Relaxed structures from a DFT study of 1-dimethylamino-2-propanol adsorbed on α-cristobalite SiO2(101) with 4.9 single silanols per nm²

They can include metastable forms and reference structures, such as a clean host or a free molecule. Learned potentials proposed many of the starting structures, and made any amorphous part.

A slab (C5H29NO65Si32), relaxed in r2SCAN+rVV10 with the first 40 atoms held:
132
Lattice="12.8567 0 0 -2.0524 12.6918 0 0 0 29" pbc="T T F"
H 7.08 2.814 5
H 3.353 5.987 5
H -0.375 9.16 5
H 8.755 12.333 5
H 1.73 0.184 5.474
H 10.859 3.357 5.474
H 7.132 6.53 5.474
H 3.405 9.703 5.474
O 5.86 1.102 6.332
O 2.133 4.275 6.332
O 11.262 7.448 6.332
O 7.535 10.621 6.332
Si 6.589 2.542 6.355
Si 2.862 5.715 6.355
Si -0.866 8.888 6.355
Si 8.264 12.061 6.355
Si 2.254 0.294 6.843
O 9.267 0.518 6.773
Si 11.383 3.467 6.843
O 5.539 3.691 6.773
Si 7.656 6.64 6.843
O 1.812 6.864 6.773
Si 3.929 9.813 6.843
O 10.941 10.037 6.773
O 0 2.816 6.898
O 9.129 5.989 6.898
O 5.402 9.162 6.898
O 1.675 12.335 6.898
Si 5.232 0.017 7.345
O 2.383 1.84 7.29
Si 1.505 3.19 7.345
O 11.512 5.013 7.29
Si 10.634 6.363 7.345
O 7.785 8.186 7.29
Si 6.907 9.536 7.345
O 4.058 11.358 7.29
O 7.806 2.577 7.414
O 4.078 5.75 7.414
O 0.351 8.923 7.414
O 9.48 12.096 7.414
Si 9.108 1.72 7.849
Si 1.649 8.065 7.849
Si 10.778 11.24 7.844
O 10.408 2.678 7.862
Si 5.376 4.891 7.854
O 6.68 5.846 7.864
O 2.953 9.019 7.866
O -0.773 12.191 7.865
O 5.268 0.633 8.835
O 1.55 3.843 8.819
O 10.644 7.003 8.829
O 6.917 10.157 8.836
O 8.948 1.134 9.345
O 5.176 4.31 9.348
O 1.436 7.489 9.344
O 10.561 10.665 9.335
O 0.131 2.146 10.212
Si 4.635 0.394 10.296
Si 0.893 3.573 10.26
O 9.198 5.367 10.278
Si 9.996 6.774 10.288
O 5.476 8.523 10.307
Si 6.277 9.929 10.299
O 1.807 11.667 10.312
O 3.608 1.602 10.611
O -0.146 4.757 10.609
O 9.004 7.992 10.65
O 5.286 11.156 10.648
Si -1.755 10.865 10.844
Si 9.451 1.371 10.866
Si 5.679 4.513 10.876
Si 1.945 7.668 10.867
O -0.299 10.197 11.012
O 10.922 0.753 11.119
O 7.146 3.875 11.08
O 3.411 7.034 11.064
O 9.562 2.941 11.215
O -1.599 12.426 11.234
O 5.805 6.076 11.25
O 2.059 9.22 11.301
O 5.799 0.441 11.417
Si 12.473 1.11 11.352
O 2.048 3.589 11.392
Si 8.677 4.285 11.373
O 11.182 6.764 11.392
Si 4.945 7.437 11.398
O 7.454 9.949 11.411
Si 1.223 10.608 11.391
Si 3.373 2.729 11.749
Si -0.369 5.885 11.747
O 8.411 0.604 11.831
O 4.636 3.733 11.842
O 0.908 6.879 11.836
Si 8.796 9.128 11.792
O 10.063 10.133 11.84
Si 5.085 12.302 11.781
O -0.144 1.79 12.818
O 8.799 4.895 12.87
O 5.18 7.997 12.892
O 1.377 11.258 12.86
H 0.778 1.794 13.117
O 3.021 1.999 13.167
H 9.682 5.101 13.196
O -0.673 5.182 13.184
O 4.814 11.658 13.244
H 3.43 1.137 13.314
H -0.421 4.257 13.28
O 8.678 8.502 13.28
H 4.499 8.551 13.345
H 7.893 7.975 13.463
H 5.495 11.106 13.635
H -0.236 8.368 13.694
H 0.949 10.758 13.668
H -1.422 9.67 13.8
H 2.94 10.108 13.758
H 1.823 8.018 13.957
O 3.349 9.389 14.267
C -0.687 9.099 14.364
C 2.348 8.499 14.791
N 0.342 10.003 14.895
H 3.841 6.963 14.981
H -1.015 11.58 15.124
H -1.202 8.567 15.174
C 3.082 7.447 15.595
C 1.353 9.258 15.662
C -0.281 11.039 15.721
H 2.385 6.685 15.946
H 0.481 11.739 16.064
H 0.85 8.556 16.344
H 1.921 9.967 16.269
H 3.573 7.901 16.457
H -0.79 10.609 16.594

A slab (C5H29NO65Si32), relaxed in r2SCAN+rVV10 with the first 40 atoms held:
132
Lattice="12.8567 0 0 -2.0524 12.6918 0 0 0 29" pbc="T T F"
H 7.08 2.814 5
H 3.353 5.987 5
H -0.375 9.16 5
H 8.755 12.333 5
H 1.73 0.184 5.474
H 10.859 3.357 5.474
H 7.132 6.53 5.474
H 3.405 9.703 5.474
O 5.86 1.102 6.332
O 2.133 4.275 6.332
O 11.262 7.448 6.332
O 7.535 10.621 6.332
Si 6.589 2.542 6.355
Si 2.862 5.715 6.355
Si -0.866 8.888 6.355
Si 8.264 12.061 6.355
Si 2.254 0.294 6.843
O 9.267 0.518 6.773
Si 11.383 3.467 6.843
O 5.539 3.691 6.773
Si 7.656 6.64 6.843
O 1.812 6.864 6.773
Si 3.929 9.813 6.843
O 10.941 10.037 6.773
O 0 2.816 6.898
O 9.129 5.989 6.898
O 5.402 9.162 6.898
O 1.675 12.335 6.898
Si 5.232 0.017 7.345
O 2.383 1.84 7.29
Si 1.505 3.19 7.345
O 11.512 5.013 7.29
Si 10.634 6.363 7.345
O 7.785 8.186 7.29
Si 6.907 9.536 7.345
O 4.058 11.358 7.29
O 7.806 2.577 7.414
O 4.078 5.75 7.414
O 0.351 8.923 7.414
O 9.48 12.096 7.414
Si 5.372 4.891 7.849
Si 9.106 1.721 7.856
O 10.411 2.671 7.864
O 6.679 5.841 7.866
Si 1.653 8.066 7.851
O 2.953 9.024 7.861
Si 10.778 11.235 7.852
O -0.777 12.193 7.865
O 5.272 0.66 8.822
O 1.487 3.821 8.834
O 10.697 7.004 8.819
O 6.935 10.171 8.828
O 5.114 4.318 9.337
O 10.581 10.642 9.344
O 8.92 1.166 9.365
O 1.487 7.501 9.353
O 9.228 5.32 10.18
O 5.503 8.484 10.242
O 1.728 11.692 10.201
Si 4.585 0.404 10.251
O 0.086 2.182 10.331
Si 0.86 3.611 10.306
Si 10.019 6.732 10.253
Si 6.282 9.905 10.274
O 8.982 7.941 10.546
O 3.573 1.613 10.586
O 5.264 11.11 10.623
O -0.144 4.809 10.69
Si 9.368 1.388 10.907
Si 5.653 4.492 10.852
Si 1.955 7.728 10.888
Si 11.053 10.834 10.88
O 7.125 3.858 10.97
O -0.319 10.253 11.118
O 10.837 0.77 11.175
O 3.422 7.11 11.156
O 2.087 9.301 11.249
O -1.709 12.404 11.248
O 9.469 2.942 11.319
Si 8.636 4.336 11.329
O 5.778 6.05 11.263
Si 1.222 10.656 11.348
O 5.734 0.395 11.392
Si 12.394 1.097 11.398
O 2.063 3.62 11.389
O 11.147 6.758 11.403
Si 4.978 7.447 11.38
O 7.442 9.91 11.403
Si 3.357 2.725 11.744
Si 8.758 9.02 11.73
O 8.318 0.576 11.842
O 4.651 3.694 11.85
Si -0.36 5.96 11.831
O 0.889 6.99 11.834
O 10.02 10.033 11.836
Si 5.016 12.245 11.75
O 8.732 5.162 12.707
O 5.24 8.12 12.845
O 1.431 11.375 12.803
O -0.247 1.674 12.919
H 8.675 7.275 13.1
H 6.165 8.106 13.133
O 8.434 8.217 13.112
H 3.264 1.044 13.215
H 0.667 1.873 13.172
O 3.01 1.973 13.15
H 2.328 11.319 13.159
O 4.69 11.537 13.184
O -0.459 5.371 13.319
H 5.025 10.643 13.313
H 8.586 4.644 13.594
H 11.693 4.743 13.578
H 11.381 2.675 13.745
H 6.748 2.779 13.981
O 10.748 3.335 14.088
H 8.335 2.029 14.158
C 7.598 2.656 14.656
H 6.342 4.968 14.694
N 8.166 3.973 14.943
C 10.426 3.009 15.438
C 7.135 4.884 15.438
H 10.081 1.968 15.477
H 7.249 2.153 15.569
H 7.569 5.872 15.6
C 9.298 3.93 15.872
H 12.428 2.489 16.041
H 9.688 4.95 15.953
C 11.632 3.169 16.349
H 12.014 4.19 16.292
H 6.696 4.532 16.382
H 8.965 3.62 16.876
H 11.377 2.942 17.386

A slab (C5H29NO65Si32), relaxed in r2SCAN+rVV10 with the first 40 atoms held:
132
Lattice="12.8567 0 0 -2.0524 12.6918 0 0 0 29" pbc="T T F"
H 7.08 2.814 5
H 3.353 5.987 5
H -0.375 9.16 5
H 8.755 12.333 5
H 1.73 0.184 5.474
H 10.859 3.357 5.474
H 7.132 6.53 5.474
H 3.405 9.703 5.474
O 5.86 1.102 6.332
O 2.133 4.275 6.332
O 11.262 7.448 6.332
O 7.535 10.621 6.332
Si 6.589 2.542 6.355
Si 2.862 5.715 6.355
Si -0.866 8.888 6.355
Si 8.264 12.061 6.355
Si 2.254 0.294 6.843
O 9.267 0.518 6.773
Si 11.383 3.467 6.843
O 5.539 3.691 6.773
Si 7.656 6.64 6.843
O 1.812 6.864 6.773
Si 3.929 9.813 6.843
O 10.941 10.037 6.773
O 0 2.816 6.898
O 9.129 5.989 6.898
O 5.402 9.162 6.898
O 1.675 12.335 6.898
Si 5.232 0.017 7.345
O 2.383 1.84 7.29
Si 1.505 3.19 7.345
O 11.512 5.013 7.29
Si 10.634 6.363 7.345
O 7.785 8.186 7.29
Si 6.907 9.536 7.345
O 4.058 11.358 7.29
O 7.806 2.577 7.414
O 4.078 5.75 7.414
O 0.351 8.923 7.414
O 9.48 12.096 7.414
Si 10.774 11.237 7.849
Si 9.108 1.72 7.851
O 10.408 2.678 7.862
Si 5.376 4.889 7.852
O 6.678 5.847 7.865
Si 1.651 8.067 7.855
O 2.956 9.017 7.864
O -0.775 12.187 7.866
O 5.295 0.657 8.819
O 1.532 3.825 8.828
O 10.673 7.006 8.822
O 6.889 10.168 8.834
O 5.179 4.296 9.344
O 10.516 10.663 9.336
O 8.943 1.154 9.353
O 1.465 7.513 9.365
O 0.097 2.141 10.242
O 9.179 5.349 10.202
O 1.77 11.669 10.18
Si 4.615 0.388 10.253
Si 0.878 3.561 10.273
Si 9.986 6.752 10.251
O 5.485 8.531 10.33
Si 6.261 9.959 10.306
O 3.58 1.598 10.544
O -0.139 4.767 10.622
O 8.975 7.962 10.585
O 5.258 11.159 10.688
Si 9.409 1.384 10.888
Si 5.649 4.491 10.881
Si 1.912 7.736 10.907
Si 11.054 10.84 10.851
O -0.331 10.206 10.973
O 7.134 3.909 11.12
O 10.875 0.766 11.16
O 9.541 2.957 11.246
O 5.744 6.061 11.245
O 3.381 7.118 11.177
Si 8.675 4.312 11.348
O 2.013 9.29 11.32
Si 1.18 10.684 11.331
O -1.677 12.398 11.26
O 5.742 0.412 11.405
Si 12.431 1.103 11.381
O 2.037 3.565 11.403
O 11.134 6.742 11.392
Si 4.938 7.445 11.398
O 7.463 9.967 11.389
Si 3.355 2.676 11.729
Si -0.388 5.901 11.749
Si 8.757 9.074 11.743
O 8.341 0.648 11.834
O 4.615 3.69 11.836
O 0.861 6.925 11.841
O 10.051 10.043 11.85
Si 5.041 12.308 11.831
O 1.276 11.512 12.707
O -0.16 1.774 12.846
O 8.886 5.029 12.803
O 5.154 8.023 12.918
H 3.272 0.931 13.099
H 0.766 1.76 13.132
O 3.03 1.872 13.11
O 8.411 8.321 13.15
H 9.783 4.972 13.159
O -0.713 5.194 13.183
H 8.667 7.393 13.215
H 6.067 8.221 13.173
H -0.372 4.302 13.316
O 4.947 11.719 13.319
H 1.128 10.997 13.596
H 4.241 11.099 13.589
H 3.922 9.028 13.741
H -0.747 9.186 13.937
H 0.821 8.395 14.098
O 3.291 9.682 14.098
C 0.096 9.025 14.611
H -1.101 11.37 14.694
N 0.693 10.32 14.938
H 2.561 8.265 15.401
C 2.931 9.299 15.422
C -0.32 11.244 15.445
H -0.268 8.504 15.508
H 0.137 12.215 15.639
C 1.814 10.223 15.876
H 4.907 8.706 16.041
H 2.222 11.232 15.997
C 4.116 9.382 16.369
H 4.516 10.397 16.385
H -0.78 10.877 16.374
H 1.464 9.884 16.865
H 3.829 9.096 17.383

A slab (C5H29NO65Si32), relaxed in r2SCAN+rVV10 with the first 40 atoms held:
132
Lattice="12.8567 0 0 -2.0524 12.6918 0 0 0 29" pbc="T T F"
H 7.08 2.814 5
H 3.353 5.987 5
H -0.375 9.16 5
H 8.755 12.333 5
H 1.73 0.184 5.474
H 10.859 3.357 5.474
H 7.132 6.53 5.474
H 3.405 9.703 5.474
O 5.86 1.102 6.332
O 2.133 4.275 6.332
O 11.262 7.448 6.332
O 7.535 10.621 6.332
Si 6.589 2.542 6.355
Si 2.862 5.715 6.355
Si -0.866 8.888 6.355
Si 8.264 12.061 6.355
Si 2.254 0.294 6.843
O 9.267 0.518 6.773
Si 11.383 3.467 6.843
O 5.539 3.691 6.773
Si 7.656 6.64 6.843
O 1.812 6.864 6.773
Si 3.929 9.813 6.843
O 10.941 10.037 6.773
O 0 2.816 6.898
O 9.129 5.989 6.898
O 5.402 9.162 6.898
O 1.675 12.335 6.898
Si 5.232 0.017 7.345
O 2.383 1.84 7.29
Si 1.505 3.19 7.345
O 11.512 5.013 7.29
Si 10.634 6.363 7.345
O 7.785 8.186 7.29
Si 6.907 9.536 7.345
O 4.058 11.358 7.29
O 7.806 2.577 7.414
O 4.078 5.75 7.414
O 0.351 8.923 7.414
O 9.48 12.096 7.414
Si 1.646 8.063 7.85
Si 10.784 11.239 7.848
Si 9.106 1.72 7.856
O 10.409 2.674 7.863
Si 5.377 4.891 7.855
O 6.679 5.847 7.863
O 2.954 9.015 7.865
O -0.775 12.199 7.864
O 5.253 0.683 8.808
O 1.53 3.833 8.823
O 10.669 7.01 8.818
O 6.9 10.131 8.854
O 1.402 7.488 9.336
O 10.62 10.662 9.347
O 8.932 1.157 9.364
O 5.186 4.314 9.352
Si 4.593 0.422 10.248
O 0.064 2.18 10.239
O 9.19 5.355 10.218
O 1.814 11.666 10.228
Si 0.856 3.594 10.262
Si 9.987 6.765 10.252
Si 6.284 9.934 10.336
O 5.474 8.538 10.409
O 3.535 1.597 10.585
O -0.161 4.799 10.598
O 8.975 7.98 10.573
O 5.307 11.174 10.685
Si 9.402 1.387 10.899
Si 5.653 4.52 10.891
Si 1.926 7.668 10.857
Si -1.742 10.884 10.873
O 3.38 6.996 10.999
O 7.133 3.917 11.127
O -0.267 10.293 11.134
O 10.868 0.766 11.17
O 2.086 9.229 11.242
O -1.654 12.453 11.247
O 9.527 2.956 11.263
O 5.758 6.077 11.29
O 5.765 0.498 11.352
Si 12.421 1.135 11.376
O 2.012 3.6 11.395
Si 8.672 4.322 11.362
O 11.139 6.778 11.385
Si 4.876 7.429 11.438
O 7.479 9.94 11.44
Si 1.292 10.628 11.368
Si 3.329 2.723 11.735
Si -0.396 5.921 11.745
O 4.611 3.702 11.826
O 0.875 6.914 11.835
Si 8.82 9.08 11.754
O 10.071 10.098 11.819
Si 5.015 12.334 11.784
O 8.35 0.631 11.867
O -0.19 1.795 12.85
O 8.875 5.034 12.818
O 1.543 11.31 12.827
O 4.841 7.948 12.956
H 0.732 1.793 13.148
O 2.971 1.992 13.149
H 9.785 5.046 13.148
H 2.465 11.31 13.131
O -0.752 5.198 13.162
H 8.556 7.382 13.177
O 8.695 8.336 13.192
O 4.596 11.711 13.217
H 3.361 1.125 13.306
H -0.371 4.329 13.324
H 5.478 8.571 13.35
H 5.186 11.018 13.604
H 7.13 10.246 13.817
H 10.333 11.743 14.05
H 10.52 0.443 14.167
O 6.27 9.925 14.181
H 10.281 10.088 14.672
C 9.944 11.109 14.846
N 8.487 11.155 14.83
H 6.933 12.581 14.837
C 8.016 12.531 14.954
C 6.44 10.055 15.609
H 8.447 9.323 15.784
H 10.352 11.467 15.805
H 10.339 0.278 15.928
C 7.929 10.283 15.859
H 5.864 10.932 15.929
H 6.456 7.936 15.95
H 4.853 8.675 16.072
C 5.911 8.817 16.293
H 8.079 10.681 16.876
H 6.029 8.905 17.375

A slab (H16O64Si32), relaxed in r2SCAN+rVV10 with the first 40 atoms held:
112
Lattice="12.8567 0 0 -2.0524 12.6918 0 0 0 25" pbc="T T F"
H 7.08 2.814 5
H 3.353 5.987 5
H -0.375 9.16 5
H 8.755 12.333 5
H 1.73 0.184 5.474
H 10.859 3.357 5.474
H 7.132 6.53 5.474
H 3.405 9.703 5.474
O 5.86 1.102 6.332
O 2.133 4.275 6.332
O 11.262 7.448 6.332
O 7.535 10.621 6.332
Si 6.589 2.542 6.355
Si 2.862 5.715 6.355
Si -0.866 8.888 6.355
Si 8.264 12.061 6.355
Si 2.254 0.294 6.843
O 9.267 0.518 6.773
Si 11.383 3.467 6.843
O 5.539 3.691 6.773
Si 7.656 6.64 6.843
O 1.812 6.864 6.773
Si 3.929 9.813 6.843
O 10.941 10.037 6.773
O 0 2.816 6.898
O 9.129 5.989 6.898
O 5.402 9.162 6.898
O 1.675 12.335 6.898
Si 5.232 0.017 7.345
O 2.383 1.84 7.29
Si 1.505 3.19 7.345
O 11.512 5.013 7.29
Si 10.634 6.363 7.345
O 7.785 8.186 7.29
Si 6.907 9.536 7.345
O 4.058 11.358 7.29
O 7.806 2.577 7.414
O 4.078 5.75 7.414
O 0.351 8.923 7.414
O 9.48 12.096 7.414
Si 9.108 1.719 7.849
Si 10.777 11.238 7.845
O 10.408 2.676 7.863
Si 5.376 4.892 7.856
O 6.68 5.846 7.864
Si 1.647 8.065 7.853
O 2.953 9.018 7.865
O -0.773 12.189 7.865
O 5.273 0.621 8.843
O 1.547 3.84 8.819
O 10.643 7.004 8.826
O 6.938 10.159 8.831
O 8.939 1.136 9.346
O 10.546 10.663 9.333
O 5.178 4.33 9.359
O 1.423 7.511 9.354
O 0.134 2.132 10.207
Si 4.64 0.367 10.301
Si 0.891 3.562 10.259
O 9.211 5.35 10.268
Si 10 6.763 10.285
O 5.484 8.508 10.278
Si 6.294 9.911 10.285
O 1.793 11.647 10.294
O 3.622 1.574 10.635
O -0.148 4.743 10.612
O 8.994 7.97 10.65
O 5.278 11.126 10.614
Si 11.083 10.85 10.844
Si 9.449 1.364 10.867
Si 5.674 4.513 10.893
Si 1.932 7.658 10.883
O 3.41 7.037 11.029
O -0.314 10.175 10.984
O 10.919 0.745 11.108
O 7.147 3.889 11.088
O 9.55 2.929 11.233
O -1.605 12.411 11.233
Si 12.471 1.098 11.348
O 5.779 6.071 11.31
O 2.045 9.209 11.347
O 5.798 0.365 11.433
O 2.055 3.573 11.383
Si 8.683 4.286 11.377
O 11.187 6.759 11.383
Si 4.935 7.443 11.376
O 7.452 9.925 11.409
Si 1.2 10.586 11.359
O 8.408 0.585 11.831
Si 3.372 2.714 11.758
O 4.64 3.71 11.846
Si -0.375 5.871 11.755
O 0.912 6.85 11.842
Si 8.795 9.102 11.8
O 10.054 10.114 11.841
Si 5.109 12.251 11.765
O -0.16 1.784 12.811
O 1.315 11.335 12.805
O 8.814 4.912 12.865
O 5.138 8.048 12.87
H 4.939 8.977 13.027
H 0.75 1.768 13.14
O 3.009 1.999 13.179
H 9.702 5.092 13.198
O -0.718 5.156 13.174
O 4.971 11.484 13.197
H 3.403 1.134 13.337
H -0.425 4.247 13.294
O 8.675 8.47 13.281
H 7.961 7.848 13.442
H 1.204 10.801 13.594
H 5.592 11.738 13.882
